Relaxed structures from a DFT study of interstitial H in amorphous In-Ga-Zn oxide (In:Ga:Zn = 2:3:1)

They can include metastable forms and reference structures, such as a clean host or a free molecule. Learned potentials proposed many of the starting structures, and made any amorphous part.

A periodic cell (Ga36HIn24O102Zn12, charge +1), relaxed in r2SCAN:
175
Lattice="13.0351 0 0 0 13.0351 0 0 0 13.0351" pbc="T T T"
O 2.442 10.031 0.035
O 4.288 7.332 0.088
O 11.298 6.806 0.185
Ga 5.552 3.339 0.302
O 3.542 0.906 0.379
O 6.838 4.625 0.463
Ga 3.598 5.642 0.531
Ga 0.1 6.09 0.533
O 5.175 10.076 0.519
O 8.386 10.244 0.835
O 8.415 0.087 0.969
O 12.539 4.268 0.983
In 6.744 11.565 0.971
O 8.051 7.484 1.224
In 0.61 10.951 1.191
O 11.972 9.63 1.278
Ga 12.084 1.119 1.436
O 1.938 5.557 1.361
Zn 9.784 6.596 1.376
O 0.816 1.639 1.49
O 9.597 4.7 1.491
Ga 4.488 8.652 1.493
In 10.01 11.61 1.555
O 11.945 12.366 1.741
O 5.483 2.608 2.003
In 6.552 6.16 1.985
Ga 4.299 1.141 2.058
Zn 7.228 1.338 2.106
In 1.251 3.598 2.059
O 4.581 5.478 2.078
O 5.788 13.009 2.078
O 12.9 6.824 2.538
O 2.993 8.59 2.549
O 11.025 2.112 2.572
O 5.906 8.168 2.598
In 11.185 4.206 2.757
In 8.167 9.055 2.793
O 2.953 2.725 2.919
In 11.634 8.427 2.947
In 1.857 6.964 3.095
O 10.067 10.142 3.08
O 7.181 10.926 3.115
Zn 4.435 3.994 3.241
O 9.801 7.428 3.196
O 1.136 11.072 3.197
O 8.17 2.329 3.398
O 3.69 0.211 3.548
O 9.572 12.77 3.511
O 0.051 4.031 3.695
O 7.295 5.452 3.736
Ga 9.769 1.533 3.793
Zn 5.298 12.06 3.88
In 2.642 9.989 4.176
Ga 2.666 1.485 4.32
Ga 8.114 12.001 4.289
Zn 7.174 3.61 4.446
O 0.929 0.932 4.543
Zn 5.662 8.747 4.496
O 4.604 10.362 4.472
O 10.251 4.778 4.622
O 2.413 5.568 4.566
Ga 0.594 12.178 4.615
In 8.822 6.355 4.714
Ga 10.792 10.776 4.678
O 11.916 9.271 4.801
O 5.269 3.642 4.882
O 7.672 8.62 4.877
O 6.731 12.966 4.975
Ga 0.734 4.93 5.107
O 1.91 8.238 5.127
O 11.888 12.127 5.204
O 10.365 1.951 5.504
O 9.154 11.034 5.556
O 5.202 7.321 5.755
O 1.833 11.279 5.763
O 12.958 6.374 5.912
O 2.818 2.262 5.969
Ga 9.886 3.645 6.079
Zn 0.693 1.97 6.197
O 8.052 3.805 6.208
In 3.21 6.883 6.187
Ga 4.177 3.485 6.285
In 0.033 8.483 6.314
Ga 8.027 9.76 6.299
Zn 11.088 0.434 6.514
O 0.462 3.848 6.564
O 8.283 6.765 6.706
O 6.562 10.798 6.74
Ga 6.277 12.682 6.746
O 4.448 12.847 6.827
Ga 6.413 6.992 7.095
Ga 3.104 11.572 7.053
O 3.372 4.944 7.156
H 12.623 11.048 7.168
O 12.725 0.887 7.393
Ga 12.11 5.785 7.443
O 12.118 10.253 7.401
O 10.752 4.525 7.507
O 11.295 7.459 7.612
O 7.075 0.901 7.809
O 4.998 2.773 7.764
O 9.061 9.362 7.816
O 3.696 9.976 7.827
O 9.894 12.671 7.829
In 7.053 3.201 7.908
Ga 9.52 7.514 7.856
O 1.018 8.461 8.123
Zn 10.334 10.867 8.105
In 1.686 4.144 8.24
O 6.061 5.564 8.193
O 6.407 8.509 8.227
Ga 5.502 10.125 8.172
O 3.57 7.262 8.27
In 3.77 1.227 8.406
O 9.137 2.429 8.509
O 2.513 12.563 8.484
Ga 8.687 0.666 8.652
O 1.877 2.171 8.74
O 0.244 5.499 8.87
Ga 4.278 5.652 8.949
Ga 2.674 8.721 9.047
Ga 0.305 1.252 9.057
O 5.881 11.595 9.186
In 10.629 3.483 9.336
O 8.882 7.076 9.534
In 12.704 9.412 9.458
Zn 7.722 8.813 9.6
O 2.995 4.541 9.838
O 7.112 3.777 9.901
O 11.239 10.866 9.863
O 12.251 2.405 9.983
O 1.7 10.13 10.054
Ga 2.12 11.913 10.13
O 0.521 12.852 10.178
In 7.151 5.808 10.33
Ga 0.609 6.438 10.447
O 8.175 0.364 10.488
O 4.038 1.704 10.512
O 12.171 7.614 10.508
O 5.044 6.082 10.614
O 2.027 7.648 10.605
Ga 6.984 11.869 10.572
O 4.222 9.292 10.775
O 8.012 10.334 10.79
Zn 7.281 2.274 11
O 10.983 4.609 10.97
Ga 3.093 3.222 11.116
In 10.399 6.606 11.132
Zn 9.889 10.492 11.145
O 6.776 7.896 11.223
O 3.481 12.143 11.334
Ga 4.909 7.725 11.374
In 12.283 12.089 11.564
O 0.59 5.275 11.849
O 12.853 9.992 11.825
Ga 4.665 0.572 11.886
O 1.553 2.501 11.911
In 12.542 3.404 11.915
O 8.606 5.824 11.898
O 10.097 8.706 11.928
Ga 1.542 8.975 11.87
O 8.818 2.755 12.134
O 5.956 12.178 12.075
Ga 4.016 10.567 12.152
In 9.524 0.875 12.408
O 6.005 1.857 12.366
O 10.374 11.965 12.358
O 3.951 4.055 12.642
In 8.087 8.671 12.56
O 11.573 1.513 12.691
Ga 11.91 8.592 12.74
O 0.915 12.456 12.812
Ga 1.728 1.033 13.03
Ga 8.643 4.342 13.009
O 0.635 7.82 13.026

A periodic cell (Ga36HIn24O102Zn12, charge +1), relaxed in HSE06:
175
Lattice="13.0351 0 0 0 13.0351 0 0 0 13.0351" pbc="T T T"
O 2.379 10.043 0.037
O 4.282 7.333 0.106
O 11.288 6.805 0.184
Ga 5.545 3.349 0.298
O 3.523 0.887 0.371
O 6.835 4.625 0.491
Ga 3.599 5.642 0.546
Ga 0.094 6.086 0.532
O 5.126 10.107 0.556
O 8.379 10.254 0.821
O 8.429 0.085 0.955
O 12.536 4.278 0.991
In 6.736 11.559 0.962
O 8.053 7.496 1.238
In 0.6 10.983 1.222
O 12.016 9.624 1.265
Ga 12.073 1.132 1.44
O 1.939 5.555 1.365
Zn 9.782 6.596 1.387
O 0.803 1.657 1.481
O 9.605 4.703 1.488
Ga 4.485 8.651 1.511
In 9.99 11.644 1.554
O 11.92 12.382 1.75
Ga 4.31 1.116 2.03
O 5.466 2.591 1.982
In 6.553 6.165 2
Zn 7.236 1.335 2.106
In 1.233 3.607 2.067
O 4.597 5.465 2.075
O 5.803 13 2.072
O 12.914 6.86 2.524
O 11.029 2.115 2.602
O 5.904 8.158 2.592
O 2.989 8.583 2.562
In 11.175 4.195 2.757
In 8.189 9.069 2.789
O 2.927 2.747 2.922
In 11.647 8.444 2.934
In 1.853 6.966 3.089
O 10.086 10.16 3.052
O 7.199 10.921 3.099
Zn 4.436 3.971 3.229
O 9.819 7.45 3.198
O 1.149 11.085 3.209
O 8.163 2.326 3.407
O 3.698 0.23 3.529
O 9.555 12.779 3.512
O 0.037 4.075 3.684
O 7.321 5.47 3.737
Ga 9.76 1.536 3.806
Zn 5.289 12.063 3.88
In 2.636 9.981 4.185
Ga 2.674 1.497 4.305
Ga 8.112 11.991 4.286
O 4.595 10.356 4.442
Zn 7.188 3.63 4.464
Zn 5.671 8.749 4.486
O 0.953 0.93 4.568
O 10.234 4.783 4.614
O 2.397 5.599 4.569
Ga 0.61 12.183 4.632
In 8.836 6.378 4.705
Ga 10.803 10.781 4.661
O 11.922 9.273 4.785
O 5.278 3.669 4.875
O 7.683 8.634 4.86
O 6.729 12.943 4.979
Ga 0.731 4.938 5.108
O 1.912 8.245 5.145
O 11.9 12.121 5.201
O 10.352 1.951 5.512
O 9.164 11.022 5.535
O 5.2 7.34 5.766
O 1.857 11.286 5.764
O 12.947 6.371 5.918
O 2.862 2.252 5.957
Ga 9.89 3.651 6.069
Zn 0.758 1.96 6.243
O 8.061 3.785 6.236
In 3.22 6.879 6.177
Ga 4.203 3.485 6.284
In 0.022 8.47 6.299
Ga 8.036 9.762 6.29
Zn 11.107 0.439 6.518
O 0.511 3.85 6.555
O 8.278 6.781 6.687
O 6.57 10.793 6.737
Ga 6.288 12.676 6.752
O 4.465 12.839 6.853
O 3.393 4.943 7.147
Ga 6.413 7.004 7.099
Ga 3.112 11.576 7.063
H 12.621 11.019 7.162
O 12.73 0.901 7.41
O 12.112 10.232 7.391
O 10.783 4.494 7.497
Ga 12.109 5.786 7.451
O 11.269 7.437 7.599
O 5.027 2.751 7.747
O 7.11 0.884 7.804
O 9.057 9.357 7.803
O 3.699 9.984 7.843
O 9.908 12.667 7.831
In 7.077 3.157 7.921
Ga 9.503 7.514 7.86
O 0.991 8.462 8.108
Zn 10.339 10.859 8.096
In 1.71 4.163 8.232
O 6.058 5.596 8.209
O 6.404 8.516 8.235
Ga 5.507 10.129 8.166
O 3.541 7.257 8.259
In 3.767 1.242 8.398
O 2.524 12.577 8.483
O 9.141 2.417 8.575
Ga 8.709 0.652 8.668
O 1.873 2.182 8.694
O 0.252 5.489 8.864
Ga 4.284 5.672 8.954
Ga 2.641 8.714 9.026
Ga 0.317 1.254 9.072
O 5.907 11.578 9.19
In 10.667 3.47 9.318
O 8.867 7.071 9.535
In 12.69 9.379 9.453
Zn 7.71 8.806 9.617
O 3.022 4.526 9.826
O 7.096 3.778 9.89
O 11.237 10.835 9.854
O 12.261 2.397 10.001
O 1.692 10.132 10.027
Ga 2.136 11.904 10.114
O 0.54 12.852 10.188
In 7.144 5.803 10.319
Ga 0.58 6.429 10.45
O 8.186 0.351 10.493
O 4.009 1.69 10.503
O 12.133 7.581 10.474
O 5.052 6.104 10.616
O 1.983 7.653 10.58
Ga 6.99 11.864 10.584
O 4.193 9.28 10.832
O 8.019 10.332 10.795
Zn 7.286 2.28 11.003
O 10.975 4.6 10.952
Ga 3.095 3.222 11.121
In 10.385 6.587 11.14
Zn 9.89 10.494 11.16
O 6.782 7.901 11.254
O 3.473 12.127 11.344
Ga 4.92 7.731 11.403
In 12.305 12.022 11.526
O 0.569 5.264 11.846
O 12.837 9.947 11.771
Ga 4.653 0.567 11.878
O 1.552 2.503 11.908
In 12.529 3.408 11.923
O 8.594 5.804 11.888
O 10.096 8.699 11.935
Ga 1.528 8.967 11.857
O 5.966 12.197 12.079
O 8.781 2.74 12.181
Ga 3.968 10.557 12.185
O 5.967 1.88 12.338
O 10.409 11.988 12.341
In 9.539 0.882 12.403
O 3.95 4.07 12.637
In 8.103 8.666 12.571
O 11.538 1.58 12.727
Ga 11.909 8.58 12.739
O 0.867 12.466 12.831
Ga 1.709 1.037 13.026
Ga 8.629 4.342 13.022
O 0.621 7.794 12.986

A periodic cell (Ga36In24O102Zn12), relaxed in r2SCAN:
174
Lattice="13.0351 0 0 0 13.0351 0 0 0 13.0351" pbc="T T T"
Ga 1.687 1.07 0.027
O 0.699 7.902 0.035
Ga 8.615 4.293 0.103
O 11.326 6.863 0.234
Ga 5.538 3.324 0.301
O 5.624 9.889 0.26
O 3.511 0.883 0.384
O 6.795 4.641 0.481
Ga 3.59 5.627 0.476
Ga 0.124 6.161 0.596
O 8.431 0.06 0.96
O 12.531 4.334 1.046
O 8.548 10.285 0.959
In 6.819 11.537 1.021
Ga 4.347 8.775 1.19
In 0.287 11.104 1.224
Zn 9.745 6.634 1.344
O 8.031 7.568 1.307
O 11.711 9.685 1.275
O 1.952 5.588 1.359
Ga 12.029 1.256 1.474
O 0.781 1.702 1.52
O 9.576 4.743 1.581
In 9.992 11.598 1.82
O 11.816 12.505 1.773
Ga 4.307 1.091 2.048
O 5.468 2.566 1.991
O 4.536 5.447 2.047
In 6.446 6.275 1.976
Zn 7.254 1.301 2.116
In 1.232 3.659 2.12
O 5.802 12.959 2.099
O 2.888 8.734 2.367
O 5.66 8.201 2.495
O 12.951 6.853 2.561
O 11.002 2.175 2.684
In 11.171 4.263 2.815
O 2.919 2.747 2.931
In 11.641 8.441 2.93
In 8.286 9.072 2.9
In 1.943 7.048 3.038
O 1.217 11.35 3.056
Zn 4.443 3.96 3.202
O 9.85 7.403 3.232
O 7.252 10.906 3.187
O 8.125 2.372 3.393
O 10.121 10.127 3.42
O 9.453 12.838 3.55
O 3.732 0.263 3.598
O 7.237 5.498 3.702
O 0.023 4.072 3.77
Ga 9.71 1.578 3.858
In 2.643 10.113 3.987
Zn 5.344 12.113 3.98
Ga 2.638 1.506 4.325
Zn 7.144 3.656 4.444
Zn 5.62 8.768 4.387
O 12.5 9.526 4.427
O 4.59 10.409 4.444
Ga 8.174 11.924 4.449
O 0.902 0.971 4.577
O 2.359 5.644 4.554
Ga 0.54 12.206 4.609
O 10.222 4.794 4.676
In 8.776 6.346 4.703
O 5.243 3.652 4.866
O 7.651 8.58 4.906
O 2.108 8.297 5.032
Ga 0.659 5.122 5.098
Ga 10.987 10.552 5.117
O 6.772 12.873 5.124
O 11.84 12.19 5.194
O 10.298 1.953 5.571
O 5.247 7.342 5.709
O 1.822 11.248 5.682
O 9.155 10.985 5.76
O 12.837 6.56 5.921
O 2.756 2.315 5.971
Zn 0.625 2.143 6.134
Ga 9.852 3.657 6.131
In 3.282 6.892 6.138
In 0.272 8.674 6.088
O 8.017 3.81 6.217
Ga 4.164 3.488 6.275
Ga 7.954 9.693 6.387
Zn 11.114 0.426 6.541
O 0.411 4.055 6.592
O 8.281 6.715 6.719
O 6.467 10.668 6.846
O 4.442 12.832 6.799
O 11.563 9.839 6.871
Ga 6.266 12.563 6.9
Ga 3.106 11.54 6.976
O 3.355 4.949 7.119
Ga 6.403 6.95 7.08
O 12.643 1.17 7.402
O 10.764 4.54 7.524
Ga 12.157 5.779 7.474
O 4.973 2.738 7.739
O 7.08 0.882 7.847
O 3.648 9.972 7.834
In 6.999 3.26 7.931
Ga 9.43 7.424 7.949
O 5.989 5.44 8.026
O 0.979 8.604 8.014
O 8.941 9.265 7.951
Zn 10.285 10.848 7.984
O 9.997 12.709 7.981
O 11.219 7.302 8.055
In 1.702 4.195 8.246
O 3.492 7.256 8.232
O 6.348 8.384 8.309
In 3.73 1.21 8.368
Ga 5.42 10.007 8.38
O 2.478 12.545 8.397
O 9.105 2.49 8.55
Ga 8.703 0.712 8.659
O 1.883 2.225 8.763
O 0.319 5.604 8.91
Ga 4.289 5.654 8.886
Ga 2.599 8.74 9.016
In 12.26 8.969 9.009
Ga 0.307 1.312 9.06
O 5.905 11.631 9.157
In 10.662 3.489 9.343
O 8.823 6.96 9.624
Zn 7.689 8.755 9.666
O 11.306 10.637 9.749
O 3.011 4.576 9.84
O 7.056 3.779 9.95
O 12.252 2.409 10.054
Ga 2.158 11.867 10.05
O 0.585 12.872 10.113
O 1.785 10.092 10.158
O 8.17 0.397 10.505
O 4.018 1.712 10.477
In 7.202 5.758 10.52
O 5.11 6.1 10.503
Ga 0.688 6.473 10.535
O 4.601 9.348 10.454
Ga 7.015 11.915 10.549
O 2.127 7.652 10.614
O 12.245 7.676 10.694
O 7.986 10.347 10.833
O 11.032 4.658 10.948
Zn 7.282 2.259 11.028
Ga 3.078 3.221 11.085
Zn 9.9 10.483 11.084
In 10.401 6.62 11.195
O 3.523 12.134 11.244
Ga 4.955 7.734 11.273
O 6.842 7.827 11.31
In 12.368 11.958 11.378
Ga 4.609 0.582 11.86
O 1.547 2.533 11.927
O 0.622 5.312 11.921
O 10.064 8.715 11.923
Ga 1.666 9.052 11.883
Ga 4.436 10.61 11.878
In 12.541 3.461 11.965
O 8.674 5.778 12.044
O 5.911 12.14 12.046
O 10.467 12.023 12.144
O 8.757 2.718 12.243
O 0.008 10.129 12.161
In 9.58 0.854 12.417
O 5.966 1.829 12.364
O 3.955 4.04 12.605
In 8.009 8.807 12.65
Ga 11.946 8.636 12.719
O 11.505 1.707 12.787
O 0.862 12.514 12.821
O 3.079 9.755 12.875
O 4.326 7.261 12.993

A periodic cell (Ga36In24O102Zn12), relaxed in HSE06:
174
Lattice="13.0351 0 0 0 13.0351 0 0 0 13.0351" pbc="T T T"
Ga 1.678 1.071 0.028
Ga 8.613 4.288 0.118
O 11.315 6.865 0.229
Ga 5.533 3.339 0.301
O 5.565 9.937 0.311
O 3.503 0.872 0.375
O 6.801 4.642 0.498
Ga 3.591 5.631 0.479
Ga 0.117 6.16 0.589
O 8.555 10.303 0.943
O 8.449 0.059 0.964
O 12.528 4.342 1.046
In 6.816 11.529 1.019
Ga 4.32 8.773 1.198
In 0.255 11.13 1.235
O 8.039 7.588 1.333
O 11.755 9.669 1.273
O 1.954 5.59 1.357
Zn 9.748 6.631 1.364
Ga 12.016 1.271 1.471
O 0.765 1.716 1.511
O 9.588 4.742 1.583
O 11.766 12.518 1.732
In 9.94 11.644 1.871
Ga 4.329 1.062 2.018
O 5.452 2.552 1.973
O 4.559 5.42 2.024
In 6.447 6.28 1.988
Zn 7.263 1.3 2.127
In 1.213 3.672 2.116
O 5.823 12.951 2.103
O 2.866 8.724 2.378
O 12.959 6.875 2.536
O 5.625 8.169 2.483
O 11.001 2.176 2.704
In 11.165 4.255 2.82
O 2.884 2.781 2.94
In 11.659 8.448 2.921
In 8.326 9.086 2.906
In 1.928 7.044 3.035
O 1.19 11.335 3.066
Zn 4.436 3.942 3.192
O 9.874 7.422 3.244
O 7.295 10.905 3.173
O 8.119 2.377 3.409
O 10.144 10.145 3.405
O 3.731 0.285 3.571
O 9.432 12.857 3.588
O 7.261 5.514 3.699
O 0.012 4.114 3.753
Ga 9.703 1.594 3.878
In 2.626 10.102 3.989
Zn 5.319 12.125 3.996
Ga 2.637 1.521 4.304
Zn 5.62 8.765 4.362
O 12.489 9.497 4.44
O 4.578 10.402 4.383
Zn 7.149 3.677 4.465
Ga 8.16 11.919 4.47
O 0.919 0.966 4.594
O 2.347 5.669 4.553
Ga 0.555 12.208 4.625
O 10.204 4.8 4.672
In 8.785 6.367 4.697
O 5.243 3.681 4.86
O 7.659 8.584 4.888
O 2.102 8.301 5.05
Ga 0.667 5.109 5.108
Ga 10.997 10.545 5.119
O 6.754 12.845 5.143
O 11.855 12.177 5.203
O 10.297 1.964 5.582
O 5.242 7.362 5.716
O 9.155 10.96 5.747
O 1.849 11.261 5.676
O 12.84 6.54 5.934
O 2.792 2.302 5.958
Ga 9.853 3.667 6.128
In 3.289 6.891 6.127
In 0.258 8.641 6.086
Zn 0.681 2.117 6.184
O 8.022 3.797 6.246
Ga 4.178 3.493 6.273
Ga 7.953 9.681 6.384
Zn 11.124 0.43 6.546
O 0.445 4.04 6.59
O 8.271 6.727 6.705
O 6.464 10.649 6.838
O 4.449 12.821 6.824
O 11.55 9.816 6.859
Ga 6.267 12.547 6.929
Ga 3.106 11.543 6.992
O 3.354 4.95 7.103
Ga 6.395 6.952 7.082
O 12.654 1.153 7.421
O 10.787 4.509 7.523
Ga 12.154 5.769 7.481
O 4.988 2.726 7.725
O 7.097 0.878 7.841
In 7.004 3.247 7.946
O 8.93 9.253 7.945
O 3.646 9.978 7.853
O 5.968 5.442 8.007
O 11.194 7.282 8.034
Ga 9.406 7.418 7.955
O 0.948 8.622 8.009
Zn 10.287 10.843 7.972
O 9.981 12.703 7.963
In 1.72 4.214 8.244
O 3.468 7.253 8.217
O 6.344 8.38 8.321
In 3.725 1.225 8.355
Ga 5.421 10.002 8.38
O 2.487 12.558 8.402
O 9.104 2.481 8.609
Ga 8.707 0.704 8.67
O 1.879 2.236 8.719
O 0.321 5.595 8.906
Ga 4.296 5.674 8.889
Ga 2.568 8.733 8.997
In 12.222 8.934 8.989
Ga 0.323 1.31 9.073
O 5.944 11.619 9.139
In 10.686 3.469 9.334
O 8.817 6.953 9.633
Zn 7.678 8.75 9.685
O 11.31 10.608 9.725
O 3.039 4.566 9.828
O 7.058 3.793 9.949
Ga 2.182 11.866 10.047
O 12.267 2.408 10.06
O 0.61 12.874 10.124
O 1.817 10.096 10.155
O 8.161 0.392 10.504
O 3.994 1.702 10.466
In 7.212 5.758 10.535
O 5.139 6.137 10.488
Ga 0.667 6.471 10.536
O 4.644 9.36 10.492
O 2.092 7.655 10.586
Ga 7.017 11.906 10.558
O 12.214 7.649 10.664
O 7.994 10.343 10.837
O 11.025 4.642 10.934
Zn 7.291 2.266 11.029
Ga 3.086 3.222 11.088
Zn 9.907 10.496 11.071
In 10.404 6.598 11.207
Ga 4.988 7.749 11.299
In 12.39 11.929 11.349
O 3.532 12.13 11.253
O 6.87 7.827 11.359
Ga 4.608 0.584 11.851
O 1.552 2.533 11.927
O 0.603 5.303 11.913
O 10.084 8.719 11.916
Ga 1.659 9.05 11.864
Ga 4.417 10.606 11.906
In 12.537 3.463 11.964
O 8.681 5.764 12.048
O 10.487 12.075 12.045
O 5.921 12.152 12.047
O 0.005 10.12 12.142
O 5.937 1.857 12.338
O 8.73 2.7 12.287
In 9.589 0.858 12.418
O 3.959 4.057 12.593
Ga 11.951 8.632 12.715
In 8.073 8.797 12.66
O 11.479 1.754 12.805
O 0.835 12.521 12.836
O 3.052 9.739 12.873
O 4.312 7.266 12.991
O 0.684 7.879 13.019

A periodic cell (Ga36HIn24O102Zn12, charge +1), relaxed in r2SCAN:
175
Lattice="13.0351 0 0 0 13.0351 0 0 0 13.0351" pbc="T T T"
Ga 1.692 1.045 0.021
Ga 8.604 4.352 0.019
O 0.687 7.844 0.085
O 11.32 6.812 0.214
O 5.527 9.885 0.228
Ga 5.532 3.337 0.295
O 3.514 0.905 0.357
O 6.798 4.639 0.481
Ga 3.567 5.617 0.507
Ga 0.106 6.1 0.58
O 8.38 0.11 0.944
O 8.428 10.287 0.85
O 12.528 4.278 1.01
In 6.747 11.564 0.951
O 8.005 7.531 1.225
Ga 4.336 8.751 1.236
Zn 9.738 6.641 1.339
In 0.321 11.041 1.28
O 1.924 5.557 1.379
O 11.828 9.591 1.352
Ga 12.037 1.204 1.462
O 0.787 1.655 1.521
O 9.581 4.743 1.51
In 9.935 11.649 1.611
O 11.836 12.455 1.799
Ga 4.265 1.123 2.04
O 5.457 2.582 1.987
In 6.45 6.252 1.964
O 5.75 12.983 2.047
Zn 7.195 1.334 2.108
In 1.231 3.612 2.103
O 4.529 5.457 2.068
O 5.743 8.238 2.488
O 2.941 8.642 2.48
O 10.984 2.166 2.61
O 12.895 6.814 2.597
In 11.17 4.257 2.774
In 8.151 9.079 2.802
O 2.934 2.716 2.931
In 11.599 8.39 3.018
In 1.88 6.99 3.087
O 7.156 10.945 3.108
Zn 4.434 3.973 3.227
O 9.755 7.436 3.19
O 10.018 10.18 3.15
O 1.045 11.085 3.214
O 8.123 2.355 3.389
O 3.658 0.198 3.534
O 9.503 12.82 3.521
O 0.026 4.04 3.734
O 7.229 5.505 3.704
Ga 9.721 1.577 3.819
Zn 5.28 12.059 3.874
In 2.62 10.019 4.113
Ga 2.648 1.473 4.327
Ga 8.083 12.003 4.311
Zn 7.153 3.66 4.419
Zn 5.6 8.739 4.403
O 4.568 10.383 4.497
O 0.909 0.937 4.573
O 10.232 4.796 4.635
O 2.384 5.6 4.588
In 8.782 6.348 4.694
Ga 10.75 10.769 4.745
Ga 0.556 12.188 4.661
O 5.255 3.634 4.877
O 7.613 8.647 4.871
O 11.857 9.252 4.867
O 6.692 12.973 4.976
Ga 0.7 4.978 5.124
O 1.927 8.264 5.106
O 11.848 12.131 5.237
O 10.332 1.969 5.53
O 9.106 11.06 5.603
O 5.202 7.327 5.724
O 1.813 11.265 5.755
O 12.919 6.419 5.94
O 2.812 2.249 5.98
Ga 9.881 3.674 6.111
Zn 0.689 2.001 6.222
O 8.042 3.852 6.181
In 3.221 6.901 6.193
Ga 4.169 3.479 6.282
In 0.102 8.524 6.304
Ga 7.983 9.757 6.326
Zn 11.071 0.456 6.539
O 0.458 3.885 6.584
O 8.321 6.801 6.691
O 6.54 10.817 6.776
Ga 6.259 12.687 6.751
O 4.431 12.857 6.835
Ga 3.103 11.556 7.032
Ga 6.429 6.995 7.053
O 3.374 4.94 7.155
H 12.669 11.086 7.232
O 12.716 0.903 7.407
O 12.171 10.278 7.433
O 10.745 4.595 7.527
Ga 12.118 5.843 7.501
O 7.096 0.904 7.794
O 4.989 2.768 7.767
O 11.351 7.533 7.761
O 9.084 9.38 7.823
O 3.696 9.976 7.822
In 7.046 3.212 7.868
Ga 9.552 7.535 7.858
O 9.956 12.662 7.918
O 6.092 5.538 8.124
O 1.11 8.447 8.107
O 6.465 8.522 8.168
Ga 5.493 10.108 8.213
Zn 10.375 10.852 8.176
In 1.677 4.176 8.255
O 3.615 7.243 8.273
In 3.72 1.228 8.383
O 9.189 2.442 8.409
O 2.467 12.542 8.454
Ga 8.711 0.693 8.635
O 1.845 2.192 8.737
O 0.264 5.554 8.916
Ga 4.312 5.606 8.904
Ga 0.277 1.274 9.078
Ga 2.757 8.713 9.095
O 5.865 11.591 9.218
In 10.598 3.522 9.348
In 12.746 9.323 9.398
O 8.918 7.071 9.533
Zn 7.747 8.81 9.59
O 2.995 4.544 9.842
O 7.212 3.769 9.856
O 11.321 10.762 9.948
O 12.211 2.417 10
O 1.677 10.103 10.121
Ga 2.114 11.891 10.109
O 0.55 12.89 10.217
In 7.212 5.795 10.308
O 8.189 0.4 10.478
O 3.99 1.693 10.489
Ga 0.657 6.457 10.51
O 4.367 9.226 10.495
Ga 7.027 11.906 10.544
O 5.105 6.002 10.56
O 2.09 7.646 10.659
O 12.24 7.684 10.655
O 8.031 10.354 10.784
O 11.019 4.67 10.949
Zn 7.269 2.297 11.007
Ga 3.06 3.211 11.11
In 10.395 6.649 11.174
O 6.8 7.868 11.166
Zn 9.908 10.472 11.215
Ga 4.927 7.656 11.284
O 3.505 12.094 11.275
In 12.322 12.053 11.558
Ga 4.623 0.569 11.857
O 1.52 2.498 11.915
In 12.53 3.435 11.927
O 0.615 5.288 11.896
O 8.614 5.808 11.914
Ga 4.326 10.539 11.894
O 10.062 8.695 11.993
Ga 1.643 8.977 11.972
O 5.925 12.165 12.028
O 13.002 10.081 12.136
O 8.793 2.77 12.163
O 5.969 1.859 12.334
In 9.536 0.896 12.405
O 10.406 11.997 12.357
O 3.921 4.027 12.635
In 7.964 8.754 12.578
O 11.553 1.582 12.722
Ga 11.941 8.592 12.783
O 0.92 12.443 12.888
O 4.308 7.252 13.024
O 2.968 9.769 12.971
